Relaxed structures from a DFT study of the reaction SiHCl3(g) → SiCl3* + H* (dissociative adsorption) at the two atoms of the upper terrace's last dimer (bare Si and bare Si) on otherwise H-covered Si(001)-2×1 with rebonded SB steps

They can include metastable forms and reference structures, such as a clean host or a free molecule. Learned potentials proposed many of the starting structures, and made any amorphous part.

A slab (Cl3H91Si205), relaxed in r2SCAN+rVV10 with the first 128 atoms held:
299
Lattice="15.3748 0 0 0 30.7495 0 0 0 25" pbc="T T F"
H 1.922 0.789 6
H 5.766 0.789 6
H 9.609 0.789 6
H 13.453 0.789 6
H 1.922 3.055 6
H 5.766 3.055 6
H 9.609 3.055 6
H 13.453 3.055 6
H 1.922 4.633 6
H 5.766 4.633 6
H 9.609 4.633 6
H 13.453 4.633 6
H 1.922 6.899 6
H 5.766 6.899 6
H 9.609 6.899 6
H 13.453 6.899 6
H 1.922 8.476 6
H 5.766 8.476 6
H 9.609 8.476 6
H 13.453 8.476 6
H 1.922 10.742 6
H 5.766 10.742 6
H 9.609 10.742 6
H 13.453 10.742 6
H 1.922 12.32 6
H 5.766 12.32 6
H 9.609 12.32 6
H 13.453 12.32 6
H 1.922 14.586 6
H 5.766 14.586 6
H 9.609 14.586 6
H 13.453 14.586 6
H 1.922 16.164 6
H 5.766 16.164 6
H 9.609 16.164 6
H 13.453 16.164 6
H 1.922 18.43 6
H 5.766 18.43 6
H 9.609 18.43 6
H 13.453 18.43 6
H 1.922 20.007 6
H 5.766 20.007 6
H 9.609 20.007 6
H 13.453 20.007 6
H 1.922 22.273 6
H 5.766 22.273 6
H 9.609 22.273 6
H 13.453 22.273 6
H 1.922 23.851 6
H 5.766 23.851 6
H 9.609 23.851 6
H 13.453 23.851 6
H 1.922 26.117 6
H 5.766 26.117 6
H 9.609 26.117 6
H 13.453 26.117 6
H 1.922 27.695 6
H 5.766 27.695 6
H 9.609 27.695 6
H 13.453 27.695 6
H 1.922 29.961 6
H 5.766 29.961 6
H 9.609 29.961 6
H 13.453 29.961 6
Si 1.922 1.922 6.968
Si 5.766 1.922 6.968
Si 9.609 1.922 6.968
Si 13.453 1.922 6.968
Si 1.922 5.766 6.968
Si 5.766 5.766 6.968
Si 9.609 5.766 6.968
Si 13.453 5.766 6.968
Si 1.922 9.609 6.968
Si 5.766 9.609 6.968
Si 9.609 9.609 6.968
Si 13.453 9.609 6.968
Si 1.922 13.453 6.968
Si 5.766 13.453 6.968
Si 9.609 13.453 6.968
Si 13.453 13.453 6.968
Si 1.922 17.297 6.968
Si 5.766 17.297 6.968
Si 9.609 17.297 6.968
Si 13.453 17.297 6.968
Si 1.922 21.14 6.968
Si 5.766 21.14 6.968
Si 9.609 21.14 6.968
Si 13.453 21.14 6.968
Si 1.922 24.984 6.968
Si 5.766 24.984 6.968
Si 9.609 24.984 6.968
Si 13.453 24.984 6.968
Si 1.922 28.828 6.968
Si 5.766 28.828 6.968
Si 9.609 28.828 6.968
Si 13.453 28.828 6.968
Si 0 1.922 8.327
Si 3.844 1.922 8.327
Si 7.687 1.922 8.327
Si 11.531 1.922 8.327
Si 0 5.766 8.327
Si 3.844 5.766 8.327
Si 7.687 5.766 8.327
Si 11.531 5.766 8.327
Si 0 9.609 8.327
Si 3.844 9.609 8.327
Si 7.687 9.609 8.327
Si 11.531 9.609 8.327
Si 0 13.453 8.327
Si 3.844 13.453 8.327
Si 7.687 13.453 8.327
Si 11.531 13.453 8.327
Si 0 17.297 8.327
Si 3.844 17.297 8.327
Si 7.687 17.297 8.327
Si 11.531 17.297 8.327
Si 0 21.14 8.327
Si 3.844 21.14 8.327
Si 7.687 21.14 8.327
Si 11.531 21.14 8.327
Si 0 24.984 8.327
Si 3.844 24.984 8.327
Si 7.687 24.984 8.327
Si 11.531 24.984 8.327
Si 0 28.828 8.327
Si 3.844 28.828 8.327
Si 7.687 28.828 8.327
Si 11.531 28.828 8.327
Si 0 3.843 9.63
Si 3.844 3.843 9.63
Si 7.688 3.843 9.63
Si 11.531 3.843 9.63
Si 3.859 11.526 9.614
Si 7.665 11.524 9.613
Si 11.546 11.525 9.616
Si 15.354 11.526 9.615
Si 3.863 26.911 9.615
Si 7.668 26.911 9.615
Si 11.551 26.911 9.615
Si 15.356 26.911 9.615
Si 3.873 15.381 9.673
Si 7.673 15.38 9.675
Si 11.551 15.381 9.673
Si 15.349 15.381 9.671
Si 3.875 19.22 9.711
Si 7.654 19.221 9.708
Si 11.563 19.22 9.709
Si 15.34 19.219 9.712
Si 3.869 23.057 9.669
Si 7.662 23.058 9.668
Si 11.557 23.058 9.668
Si 15.351 23.057 9.668
Si 0 7.716 9.792
Si 3.843 7.715 9.79
Si 7.687 7.716 9.793
Si 11.534 7.715 9.792
Si 3.846 30.719 9.794
Si 7.685 30.72 9.794
Si 11.533 30.72 9.794
Si 15.373 30.719 9.794
Si 1.922 3.843 10.944
Si 5.766 3.841 10.944
Si 9.61 3.839 10.944
Si 13.453 3.842 10.944
Si 1.92 11.496 10.869
Si 9.602 11.48 10.866
Si 9.61 23.067 10.95
Si 1.922 26.94 10.869
Si 9.61 26.946 10.867
Si 5.763 11.574 10.954
Si 13.45 11.575 10.956
Si 1.923 15.381 10.955
Si 9.613 15.374 10.975
Si 1.921 19.219 11.007
Si 9.608 19.234 11.002
Si 1.922 23.057 10.953
Si 5.765 26.86 10.957
Si 13.454 26.86 10.957
Si 5.775 15.429 11.08
Si 13.449 15.43 11.078
Si 5.766 23.013 11.073
Si 13.454 23.013 11.071
Si 9.612 7.745 11.233
Si 1.922 7.754 11.233
Si 5.761 7.766 11.235
Si 13.457 7.769 11.239
Si 5.765 19.226 11.173
Si 13.45 19.223 11.177
Si 1.922 30.679 11.233
Si 5.765 30.66 11.244
Si 9.61 30.682 11.232
Si 13.454 30.66 11.244
Si 1.921 13.392 12.162
Si 9.609 13.378 12.18
Si 1.922 25.044 12.161
Si 9.61 25.052 12.159
Si 5.756 13.463 12.338
Si 13.46 13.467 12.338
Si 1.921 17.27 12.305
Si 9.61 17.281 12.312
Si 1.922 21.169 12.305
Si 9.61 21.182 12.3
Si 5.767 24.971 12.339
Si 13.453 24.971 12.338
Si 1.922 2.009 12.428
Si 5.765 2.002 12.426
Si 9.61 2.008 12.429
Si 13.453 2.002 12.426
Si 1.922 5.676 12.429
Si 5.765 5.68 12.426
Si 9.61 5.67 12.428
Si 13.453 5.68 12.426
Si 1.921 9.845 12.524
Si 9.618 9.827 12.519
Si 5.752 9.861 12.543
Si 13.463 9.866 12.549
Si 1.922 28.589 12.525
Si 9.61 28.595 12.521
Si 5.759 17.282 12.559
Si 13.454 17.277 12.563
Si 5.767 21.172 12.558
Si 13.452 21.172 12.557
Si 5.765 28.561 12.557
Si 13.454 28.561 12.557
Si -0.001 2.637 13.642
Si 3.845 2.637 13.642
Si 7.686 2.636 13.642
Si 11.533 2.636 13.642
Si -0.001 5.048 13.642
Si 3.845 5.047 13.642
Si 7.686 5.047 13.642
Si 11.533 5.046 13.643
Si 0.065 13.129 13.571
Si 3.776 13.128 13.571
Si 7.726 13.06 13.565
Si 11.484 13.104 13.568
Si 0.063 25.305 13.567
Si 3.782 25.305 13.567
Si 7.751 25.318 13.565
Si 11.469 25.316 13.565
Si 0.025 10.63 13.736
Si 3.819 10.628 13.736
Si 7.699 10.573 13.721
Si 11.527 10.607 13.73
Si 0.024 27.804 13.736
Si 3.82 27.804 13.736
Si 7.712 27.812 13.733
Si 11.508 27.81 13.733
Si 0.117 17.182 13.808
Si 3.724 17.183 13.808
Si 11.417 17.214 13.819
Si 7.792 17.257 13.818
Si 0.115 21.259 13.804
Si 3.728 21.259 13.805
Si 7.807 21.29 13.803
Si 11.415 21.282 13.802
Si 8.551 15.089 14.549
Si 10.794 15.083 14.783
Si 0.712 15.066 14.903
Si 3.133 15.066 14.902
Si 0.712 23.373 14.901
Si 3.132 23.373 14.901
Si 8.401 23.396 14.901
Si 10.82 23.391 14.901
H 0 2.11 15.039
H 3.844 2.11 15.039
H 7.686 2.11 15.039
H 11.533 2.108 15.039
H -0.001 5.574 15.04
H 3.845 5.575 15.039
H 7.687 5.576 15.039
H 11.532 5.575 15.04
Si 0.714 19.222 14.983
Si 3.128 19.222 14.983
Si 8.413 19.28 14.999
Si 10.824 19.26 14.992
H 0.037 10.136 15.145
H 3.809 10.133 15.144
H 7.7 10.097 15.136
H 11.518 10.11 15.139
H 0.04 28.296 15.145
H 3.805 28.296 15.145
H 7.728 28.304 15.142
H 11.492 28.302 15.143
H 9.64 11.943 15.815
H 0.229 15.065 16.316
H 3.619 15.066 16.315
H 0.227 23.372 16.314
H 3.617 23.371 16.314
H 7.911 23.388 16.312
H 11.311 23.385 16.312
H 0.22 19.222 16.392
H 3.622 19.221 16.393
H 7.909 19.263 16.405
H 11.32 19.256 16.401
Si 9.604 11.822 17.277
Cl 9.497 9.862 17.799
Cl 7.968 12.801 17.977
Cl 11.293 12.634 18.056

A slab (Cl3H91Si205), relaxed in r2SCAN+rVV10 with the first 128 atoms held:
299
Lattice="15.3748 0 0 0 30.7495 0 0 0 25" pbc="T T F"
H 1.922 0.789 6
H 5.766 0.789 6
H 9.609 0.789 6
H 13.453 0.789 6
H 1.922 3.055 6
H 5.766 3.055 6
H 9.609 3.055 6
H 13.453 3.055 6
H 1.922 4.633 6
H 5.766 4.633 6
H 9.609 4.633 6
H 13.453 4.633 6
H 1.922 6.899 6
H 5.766 6.899 6
H 9.609 6.899 6
H 13.453 6.899 6
H 1.922 8.476 6
H 5.766 8.476 6
H 9.609 8.476 6
H 13.453 8.476 6
H 1.922 10.742 6
H 5.766 10.742 6
H 9.609 10.742 6
H 13.453 10.742 6
H 1.922 12.32 6
H 5.766 12.32 6
H 9.609 12.32 6
H 13.453 12.32 6
H 1.922 14.586 6
H 5.766 14.586 6
H 9.609 14.586 6
H 13.453 14.586 6
H 1.922 16.164 6
H 5.766 16.164 6
H 9.609 16.164 6
H 13.453 16.164 6
H 1.922 18.43 6
H 5.766 18.43 6
H 9.609 18.43 6
H 13.453 18.43 6
H 1.922 20.007 6
H 5.766 20.007 6
H 9.609 20.007 6
H 13.453 20.007 6
H 1.922 22.273 6
H 5.766 22.273 6
H 9.609 22.273 6
H 13.453 22.273 6
H 1.922 23.851 6
H 5.766 23.851 6
H 9.609 23.851 6
H 13.453 23.851 6
H 1.922 26.117 6
H 5.766 26.117 6
H 9.609 26.117 6
H 13.453 26.117 6
H 1.922 27.695 6
H 5.766 27.695 6
H 9.609 27.695 6
H 13.453 27.695 6
H 1.922 29.961 6
H 5.766 29.961 6
H 9.609 29.961 6
H 13.453 29.961 6
Si 1.922 1.922 6.968
Si 5.766 1.922 6.968
Si 9.609 1.922 6.968
Si 13.453 1.922 6.968
Si 1.922 5.766 6.968
Si 5.766 5.766 6.968
Si 9.609 5.766 6.968
Si 13.453 5.766 6.968
Si 1.922 9.609 6.968
Si 5.766 9.609 6.968
Si 9.609 9.609 6.968
Si 13.453 9.609 6.968
Si 1.922 13.453 6.968
Si 5.766 13.453 6.968
Si 9.609 13.453 6.968
Si 13.453 13.453 6.968
Si 1.922 17.297 6.968
Si 5.766 17.297 6.968
Si 9.609 17.297 6.968
Si 13.453 17.297 6.968
Si 1.922 21.14 6.968
Si 5.766 21.14 6.968
Si 9.609 21.14 6.968
Si 13.453 21.14 6.968
Si 1.922 24.984 6.968
Si 5.766 24.984 6.968
Si 9.609 24.984 6.968
Si 13.453 24.984 6.968
Si 1.922 28.828 6.968
Si 5.766 28.828 6.968
Si 9.609 28.828 6.968
Si 13.453 28.828 6.968
Si 0 1.922 8.327
Si 3.844 1.922 8.327
Si 7.687 1.922 8.327
Si 11.531 1.922 8.327
Si 0 5.766 8.327
Si 3.844 5.766 8.327
Si 7.687 5.766 8.327
Si 11.531 5.766 8.327
Si 0 9.609 8.327
Si 3.844 9.609 8.327
Si 7.687 9.609 8.327
Si 11.531 9.609 8.327
Si 0 13.453 8.327
Si 3.844 13.453 8.327
Si 7.687 13.453 8.327
Si 11.531 13.453 8.327
Si 0 17.297 8.327
Si 3.844 17.297 8.327
Si 7.687 17.297 8.327
Si 11.531 17.297 8.327
Si 0 21.14 8.327
Si 3.844 21.14 8.327
Si 7.687 21.14 8.327
Si 11.531 21.14 8.327
Si 0 24.984 8.327
Si 3.844 24.984 8.327
Si 7.687 24.984 8.327
Si 11.531 24.984 8.327
Si 0 28.828 8.327
Si 3.844 28.828 8.327
Si 7.687 28.828 8.327
Si 11.531 28.828 8.327
Si 0 3.843 9.63
Si 3.843 3.843 9.63
Si 7.687 3.843 9.63
Si 11.531 3.843 9.63
Si 3.865 11.526 9.615
Si 7.673 11.525 9.614
Si 11.555 11.524 9.613
Si 15.357 11.526 9.616
Si 3.863 26.911 9.615
Si 7.667 26.911 9.615
Si 11.551 26.911 9.615
Si 15.355 26.911 9.615
Si 3.869 15.381 9.672
Si 7.669 15.381 9.672
Si 11.547 15.38 9.675
Si 15.345 15.38 9.675
Si 3.877 19.219 9.712
Si 7.656 19.221 9.708
Si 11.565 19.22 9.71
Si 15.342 19.219 9.712
Si 3.868 23.057 9.668
Si 7.662 23.058 9.667
Si 11.556 23.058 9.668
Si 15.349 23.057 9.669
Si 0 7.715 9.791
Si 3.845 7.716 9.792
Si 7.684 7.715 9.791
Si 11.532 7.716 9.793
Si 3.845 30.719 9.794
Si 7.685 30.72 9.794
Si 11.533 30.719 9.794
Si 15.373 30.719 9.794
Si 1.922 3.843 10.944
Si 5.765 3.841 10.944
Si 9.609 3.839 10.944
Si 13.453 3.841 10.944
Si 1.924 11.495 10.868
Si 9.616 11.481 10.862
Si 9.608 23.067 10.949
Si 1.922 26.941 10.869
Si 9.609 26.947 10.867
Si 5.77 11.572 10.956
Si 13.454 11.573 10.959
Si 1.92 15.382 10.956
Si 9.606 15.376 10.974
Si 1.922 19.219 11.008
Si 9.61 19.234 11.002
Si 1.922 23.057 10.953
Si 5.765 26.86 10.957
Si 13.453 26.859 10.957
Si 5.771 15.429 11.076
Si 13.444 15.428 11.085
Si 5.765 23.014 11.07
Si 13.453 23.012 11.073
Si 9.606 7.744 11.23
Si 1.922 7.754 11.232
Si 5.763 7.77 11.24
Si 13.456 7.767 11.237
Si 5.768 19.225 11.173
Si 13.453 19.224 11.177
Si 1.922 30.679 11.233
Si 5.765 30.66 11.243
Si 9.609 30.681 11.232
Si 13.454 30.66 11.243
Si 1.924 13.391 12.161
Si 9.608 13.379 12.175
Si 1.921 25.044 12.161
Si 9.609 25.052 12.158
Si 5.763 13.464 12.333
Si 13.459 13.463 12.345
Si 1.92 17.271 12.308
Si 9.608 17.282 12.313
Si 1.922 21.17 12.304
Si 9.607 21.183 12.299
Si 5.765 24.971 12.337
Si 13.452 24.97 12.339
Si 1.922 2.009 12.428
Si 5.765 2.002 12.426
Si 9.609 2.008 12.429
Si 13.453 2.002 12.426
Si 1.922 5.676 12.429
Si 5.765 5.68 12.426
Si 9.608 5.67 12.427
Si 13.453 5.679 12.426
Si 1.924 9.845 12.523
Si 9.601 9.827 12.51
Si 1.921 28.589 12.525
Si 9.609 28.595 12.522
Si 5.761 9.866 12.553
Si 13.462 9.862 12.551
Si 5.765 17.28 12.556
Si 13.46 17.28 12.566
Si 5.766 21.173 12.554
Si 13.451 21.171 12.56
Si 5.764 28.561 12.557
Si 13.454 28.561 12.557
Si -0.001 2.636 13.642
Si 3.845 2.637 13.642
Si 7.685 2.635 13.642
Si 11.533 2.636 13.642
Si -0.001 5.047 13.642
Si 3.845 5.047 13.642
Si 7.685 5.046 13.642
Si 11.532 5.047 13.641
Si 0.069 13.125 13.573
Si 3.784 13.127 13.564
Si 7.738 13.099 13.566
Si 11.483 13.06 13.567
Si 0.062 25.305 13.567
Si 3.781 25.306 13.566
Si 7.749 25.316 13.565
Si 11.467 25.318 13.565
Si 0.026 10.625 13.737
Si 3.821 10.628 13.734
Si 7.702 10.607 13.732
Si 11.51 10.573 13.727
Si 0.023 27.804 13.736
Si 3.82 27.804 13.736
Si 7.711 27.811 13.733
Si 11.507 27.812 13.733
Si 0.12 17.184 13.819
Si 3.731 17.186 13.802
Si 7.796 17.216 13.815
Si 11.424 17.256 13.821
Si 0.116 21.26 13.805
Si 3.729 21.261 13.802
Si 7.802 21.284 13.8
Si 11.409 21.289 13.803
Si 10.653 15.09 14.543
Si 8.41 15.083 14.778
Si 0.735 15.063 14.894
Si 3.15 15.066 14.892
Si 0.712 23.373 14.901
Si 3.133 23.373 14.901
Si 8.397 23.392 14.9
Si 10.816 23.395 14.901
H 0 2.11 15.039
H 3.844 2.11 15.039
H 7.686 2.108 15.039
H 11.532 2.11 15.039
H -0.001 5.574 15.039
H 3.845 5.574 15.039
H 7.687 5.574 15.039
H 11.531 5.574 15.038
Si 0.722 19.226 14.987
Si 3.135 19.224 14.981
Si 8.389 19.261 14.99
Si 10.799 19.28 15.001
H 0.04 10.132 15.146
H 3.806 10.138 15.144
H 7.727 10.112 15.141
H 11.491 10.095 15.14
H 0.039 28.296 15.145
H 3.804 28.296 15.145
H 7.727 28.302 15.143
H 11.491 28.303 15.142
H 0.293 15.049 16.32
H 3.626 15.065 16.307
H 0.228 23.371 16.315
H 3.618 23.372 16.314
H 7.906 23.386 16.311
H 11.306 23.387 16.312
H 0.236 19.237 16.399
H 3.631 19.222 16.39
H 7.893 19.257 16.398
H 11.292 19.275 16.409
H 13.137 14.262 16.548
Cl 13.414 17.047 17.222
Si 13.039 15.115 17.739
Cl 11.167 14.984 18.511
Cl 14.387 14.511 19.131

A slab (Cl3H91Si205), relaxed in r2SCAN+rVV10 with the first 128 atoms held:
299
Lattice="15.3748 0 0 0 30.7495 0 0 0 25" pbc="T T F"
H 1.922 0.789 6
H 5.766 0.789 6
H 9.609 0.789 6
H 13.453 0.789 6
H 1.922 3.055 6
H 5.766 3.055 6
H 9.609 3.055 6
H 13.453 3.055 6
H 1.922 4.633 6
H 5.766 4.633 6
H 9.609 4.633 6
H 13.453 4.633 6
H 1.922 6.899 6
H 5.766 6.899 6
H 9.609 6.899 6
H 13.453 6.899 6
H 1.922 8.476 6
H 5.766 8.476 6
H 9.609 8.476 6
H 13.453 8.476 6
H 1.922 10.742 6
H 5.766 10.742 6
H 9.609 10.742 6
H 13.453 10.742 6
H 1.922 12.32 6
H 5.766 12.32 6
H 9.609 12.32 6
H 13.453 12.32 6
H 1.922 14.586 6
H 5.766 14.586 6
H 9.609 14.586 6
H 13.453 14.586 6
H 1.922 16.164 6
H 5.766 16.164 6
H 9.609 16.164 6
H 13.453 16.164 6
H 1.922 18.43 6
H 5.766 18.43 6
H 9.609 18.43 6
H 13.453 18.43 6
H 1.922 20.007 6
H 5.766 20.007 6
H 9.609 20.007 6
H 13.453 20.007 6
H 1.922 22.273 6
H 5.766 22.273 6
H 9.609 22.273 6
H 13.453 22.273 6
H 1.922 23.851 6
H 5.766 23.851 6
H 9.609 23.851 6
H 13.453 23.851 6
H 1.922 26.117 6
H 5.766 26.117 6
H 9.609 26.117 6
H 13.453 26.117 6
H 1.922 27.695 6
H 5.766 27.695 6
H 9.609 27.695 6
H 13.453 27.695 6
H 1.922 29.961 6
H 5.766 29.961 6
H 9.609 29.961 6
H 13.453 29.961 6
Si 1.922 1.922 6.968
Si 5.766 1.922 6.968
Si 9.609 1.922 6.968
Si 13.453 1.922 6.968
Si 1.922 5.766 6.968
Si 5.766 5.766 6.968
Si 9.609 5.766 6.968
Si 13.453 5.766 6.968
Si 1.922 9.609 6.968
Si 5.766 9.609 6.968
Si 9.609 9.609 6.968
Si 13.453 9.609 6.968
Si 1.922 13.453 6.968
Si 5.766 13.453 6.968
Si 9.609 13.453 6.968
Si 13.453 13.453 6.968
Si 1.922 17.297 6.968
Si 5.766 17.297 6.968
Si 9.609 17.297 6.968
Si 13.453 17.297 6.968
Si 1.922 21.14 6.968
Si 5.766 21.14 6.968
Si 9.609 21.14 6.968
Si 13.453 21.14 6.968
Si 1.922 24.984 6.968
Si 5.766 24.984 6.968
Si 9.609 24.984 6.968
Si 13.453 24.984 6.968
Si 1.922 28.828 6.968
Si 5.766 28.828 6.968
Si 9.609 28.828 6.968
Si 13.453 28.828 6.968
Si 0 1.922 8.327
Si 3.844 1.922 8.327
Si 7.687 1.922 8.327
Si 11.531 1.922 8.327
Si 0 5.766 8.327
Si 3.844 5.766 8.327
Si 7.687 5.766 8.327
Si 11.531 5.766 8.327
Si 0 9.609 8.327
Si 3.844 9.609 8.327
Si 7.687 9.609 8.327
Si 11.531 9.609 8.327
Si 0 13.453 8.327
Si 3.844 13.453 8.327
Si 7.687 13.453 8.327
Si 11.531 13.453 8.327
Si 0 17.297 8.327
Si 3.844 17.297 8.327
Si 7.687 17.297 8.327
Si 11.531 17.297 8.327
Si 0 21.14 8.327
Si 3.844 21.14 8.327
Si 7.687 21.14 8.327
Si 11.531 21.14 8.327
Si 0 24.984 8.327
Si 3.844 24.984 8.327
Si 7.687 24.984 8.327
Si 11.531 24.984 8.327
Si 0 28.828 8.327
Si 3.844 28.828 8.327
Si 7.687 28.828 8.327
Si 11.531 28.828 8.327
Si 0 3.843 9.63
Si 3.843 3.843 9.63
Si 7.688 3.843 9.63
Si 11.531 3.843 9.63
Si 3.861 11.526 9.616
Si 7.663 11.524 9.612
Si 11.546 11.525 9.614
Si 15.352 11.526 9.616
Si 3.863 26.911 9.615
Si 7.668 26.911 9.615
Si 11.551 26.911 9.615
Si 15.356 26.911 9.615
Si 3.873 15.381 9.674
Si 7.673 15.38 9.675
Si 11.551 15.381 9.672
Si 15.348 15.381 9.672
Si 3.875 19.219 9.711
Si 7.654 19.221 9.709
Si 11.563 19.221 9.709
Si 15.34 19.219 9.712
Si 3.868 23.057 9.669
Si 7.663 23.057 9.668
Si 11.557 23.058 9.667
Si 15.351 23.057 9.669
Si -0.001 7.716 9.792
Si 3.843 7.716 9.791
Si 7.687 7.716 9.793
Si 11.534 7.716 9.792
Si 3.845 30.719 9.794
Si 7.685 30.719 9.794
Si 11.533 30.719 9.794
Si 15.373 30.719 9.794
Si 1.922 3.843 10.944
Si 5.766 3.841 10.944
Si 9.609 3.839 10.944
Si 13.453 3.842 10.944
Si 1.92 11.497 10.869
Si 9.602 11.48 10.861
Si 9.611 23.067 10.949
Si 1.922 26.94 10.869
Si 9.61 26.946 10.867
Si 5.764 11.573 10.959
Si 13.448 11.574 10.958
Si 1.923 15.381 10.955
Si 9.614 15.376 10.974
Si 1.921 19.22 11.006
Si 9.608 19.233 11.002
Si 1.922 23.057 10.954
Si 5.765 26.859 10.957
Si 13.454 26.859 10.957
Si 5.775 15.426 11.082
Si 13.448 15.43 11.079
Si 5.765 23.013 11.072
Si 13.454 23.013 11.072
Si 9.612 7.746 11.232
Si 1.921 7.755 11.233
Si 5.762 7.768 11.238
Si 13.455 7.772 11.241
Si 5.765 19.225 11.174
Si 13.449 19.224 11.176
Si 1.922 30.679 11.234
Si 5.765 30.66 11.244
Si 9.61 30.681 11.232
Si 13.454 30.66 11.244
Si 1.921 13.392 12.163
Si 9.61 13.377 12.172
Si 1.922 25.044 12.162
Si 9.61 25.052 12.158
Si 5.76 13.463 12.345
Si 13.452 13.466 12.338
Si 1.919 17.271 12.304
Si 9.615 17.281 12.313
Si 1.922 21.169 12.306
Si 9.612 21.183 12.298
Si 5.767 24.97 12.339
Si 13.453 24.97 12.338
Si 1.922 2.009 12.428
Si 5.765 2.002 12.426
Si 9.609 2.008 12.429
Si 13.453 2.002 12.426
Si 1.922 5.676 12.429
Si 5.765 5.68 12.426
Si 9.61 5.671 12.427
Si 13.453 5.681 12.426
Si 1.92 9.846 12.524
Si 9.618 9.829 12.512
Si 1.922 28.588 12.525
Si 9.61 28.595 12.522
Si 5.757 9.863 12.552
Si 13.456 9.869 12.555
Si 5.759 17.279 12.56
Si 13.449 17.279 12.562
Si 5.766 21.172 12.558
Si 13.451 21.171 12.558
Si 5.764 28.561 12.558
Si 13.454 28.56 12.558
Si -0.001 2.637 13.642
Si 3.845 2.637 13.642
Si 7.686 2.636 13.642
Si 11.533 2.636 13.642
Si 3.845 5.048 13.642
Si 7.686 5.046 13.641
Si 11.533 5.046 13.642
Si 15.373 5.048 13.642
Si 0.059 13.129 13.566
Si 3.777 13.127 13.577
Si 7.736 13.062 13.566
Si 11.475 13.109 13.571
Si 0.062 25.305 13.567
Si 3.782 25.305 13.567
Si 7.751 25.318 13.565
Si 11.469 25.315 13.565
Si 0.022 10.63 13.735
Si 3.818 10.626 13.738
Si 7.71 10.576 13.728
Si 11.516 10.614 13.735
Si 0.024 27.804 13.736
Si 3.82 27.804 13.736
Si 7.712 27.811 13.733
Si 11.507 27.809 13.733
Si 0.112 17.185 13.804
Si 3.722 17.184 13.809
Si 11.417 17.205 13.826
Si 7.795 17.255 13.816
Si 0.115 21.259 13.805
Si 3.729 21.258 13.807
Si 7.807 21.291 13.798
Si 11.413 21.28 13.804
Si 8.582 15.087 14.524
Si 10.818 15.08 14.826
Si 0.697 15.068 14.895
Si 3.113 15.068 14.895
Si 0.711 23.372 14.901
Si 3.132 23.372 14.902
Si 8.401 23.395 14.9
Si 10.82 23.39 14.901
H 0 2.111 15.04
H 3.844 2.111 15.04
H 7.686 2.109 15.039
H 11.532 2.109 15.04
H -0.001 5.575 15.039
H 3.845 5.575 15.039
H 7.687 5.574 15.039
H 11.531 5.573 15.039
Si 0.712 19.221 14.984
Si 3.128 19.221 14.987
Si 8.41 19.282 14.995
Si 10.822 19.257 14.995
H 0.04 10.139 15.145
H 3.802 10.131 15.147
H 7.728 10.097 15.142
H 11.491 10.114 15.142
H 0.04 28.295 15.146
H 3.804 28.295 15.146
H 7.728 28.303 15.142
H 11.491 28.301 15.143
H 0.221 15.068 16.31
H 3.564 15.075 16.318
H 5.888 16.755 16.303
H 0.227 23.371 16.315
H 3.615 23.371 16.316
H 7.909 23.385 16.31
H 11.309 23.385 16.312
H 0.216 19.221 16.393
H 3.627 19.214 16.396
H 7.892 19.282 16.395
H 11.312 19.259 16.406
Cl 6.285 14.105 17.371
Si 6.171 16.125 17.6
Cl 7.944 16.798 18.319
Cl 4.687 16.583 18.905
